Relaxed surfaces of LiAlSi (F-43m)

Miller indices refer to the conventional cell with roughly a = 5.9 Å. A slab's termination, or an adsorbate's site, needn't be the most stable one. Unless it was free, the lattice is the bulk crystal's, which may come from another functional.

A (111) slab (5 Al, 5 Li and 5 Si atoms), relaxed in r2SCAN with the first 7 atoms held:
15
Lattice="4.184 0 0 -2.092 3.6234 0 0 0 29.4328" pbc="T T F"
Si 0 0 11.3
Li 0 2.416 12.154
Al 0 0 13.862
Si 0 2.416 14.716
Li 2.092 1.208 15.57
Al 0 2.416 17.279
Si 2.092 1.208 18.133
Al 0 2.416 7.27
Si 2.092 1.208 7.757
Li 0 0 8.803
Al 2.092 1.208 10.447
Li 0 0 19.054
Al 2.092 1.208 20.754
Si 0 0 21.597
Li 0 2.416 22.632

A (110) slab (7 Al, 7 Li and 7 Si atoms), relaxed in r2SCAN:
21
Lattice="4.184 0 0 0 5.917 0 0 0 26.6119" pbc="T T F"
Li 0 5.814 6.68
Si 2.092 1.482 6.947
Al 0 2.628 7.477
Al 2.092 0.09 9.068
Si 0 4.53 9.084
Li 2.092 3.045 9.181
Li 0 0.035 11.207
Si 2.092 1.51 11.214
Al 0 2.988 11.213
Al 2.092 0.053 13.306
Li 2.092 2.993 13.306
Si 0 4.483 13.306
Li 0 0.035 15.405
Si 2.092 1.51 15.397
Al 0 2.988 15.399
Li 2.092 3.045 17.431
Al 2.092 0.09 17.544
Si 0 4.53 17.528
Al 0 2.628 19.134
Si 2.092 1.482 19.665
Li 0 5.814 19.931

A (331) slab (10 Al, 10 Li and 10 Si atoms), relaxed in r2SCAN with the first 12 atoms held:
30
Lattice="4.184 0 0 2.092 9.1187 0 0 0 26.9558" pbc="T T F"
Al 4.184 3.839 11.102
Si 2.092 2.4 11.442
Li 4.184 0.96 11.781
Al 2.092 7.199 12.46
Si 4.184 5.759 12.799
Li 2.092 4.319 13.139
Al 2.092 1.44 13.817
Si 0 0 14.157
Li 4.184 7.679 14.496
Al 4.184 4.799 15.175
Si 2.092 3.36 15.514
Li 4.184 1.92 15.853
Si 2.092 1.412 7.244
Li 2.092 8.937 7.332
Al 4.184 2.656 7.454
Si 4.184 4.854 8.636
Al 2.092 6.136 8.738
Li 2.092 3.338 9.1
Al 2.092 0.55 9.643
Si 2.092 8.232 9.987
Li 4.184 6.808 10.511
Al 2.092 8.199 16.61
Si 4.184 6.75 16.891
Li 2.092 5.278 17.176
Al 2.092 2.379 17.915
Si 4.184 0.963 18.232
Li 4.184 8.681 18.822
Al 4.184 5.238 18.911
Si 2.092 4.243 19.671
Li 4.184 2.657 20.21

A (311) slab (18 Al, 18 Li and 18 Si atoms), relaxed in r2SCAN with the first 26 atoms held:
54
Lattice="7.2468 0 0 2.4156 8.0117 0 0 0 30.1164" pbc="T T F"
Al 3.623 3.277 11.49
Al 4.831 7.283 11.49
Li 4.831 0.728 12.382
Li 6.039 4.734 12.382
Si 2.416 1.457 12.828
Si 3.623 5.462 12.828
Al 7.247 2.185 13.274
Al 8.455 6.191 13.274
Li 2.416 3.642 14.166
Li 3.623 7.647 14.166
Si 6.039 0.364 14.612
Si 7.247 4.37 14.612
Al 3.623 1.092 15.058
Al 4.831 5.098 15.058
Li 6.039 2.549 15.95
Li 7.247 6.555 15.95
Si 3.623 3.277 16.396
Si 4.831 7.283 16.396
Al 0 0 16.842
Al 1.208 4.006 16.842
Li 2.416 1.457 17.734
Li 3.623 5.462 17.734
Si 7.247 2.185 18.18
Si 8.455 6.191 18.18
Al 4.831 2.913 18.626
Al 6.039 6.919 18.626
Si 6.349 5.495 7.323
Si 4.647 0.018 7.353
Li 5.446 2.71 7.619
Li 8.855 6.156 7.581
Al 2.756 1.26 8.297
Al 4.185 5.37 8.417
Si 2.515 3.631 9.132
Si 3.49 7.656 9.197
Li 5.978 6.982 9.253
Al 7.237 4.486 9.573
Al 5.895 0.332 9.664
Li 1.151 1.872 10.595
Li 2.387 5.797 10.634
Si 5.995 2.59 10.895
Si 7.283 6.533 11.145
Li 6.106 0.298 19.433
Li 7.305 4.401 19.436
Si 3.593 1.085 19.987
Si 4.778 5.126 19.993
Al 1.114 1.863 20.459
Al 2.333 5.851 20.491
Li 3.45 3.293 21.355
Li 4.903 7.283 21.502
Al 5.356 1.364 21.727
Al 6.07 3.914 21.728
Si 8.422 4.062 21.815
Si 2.451 7.98 21.806
Li 0.609 2.016 23.228
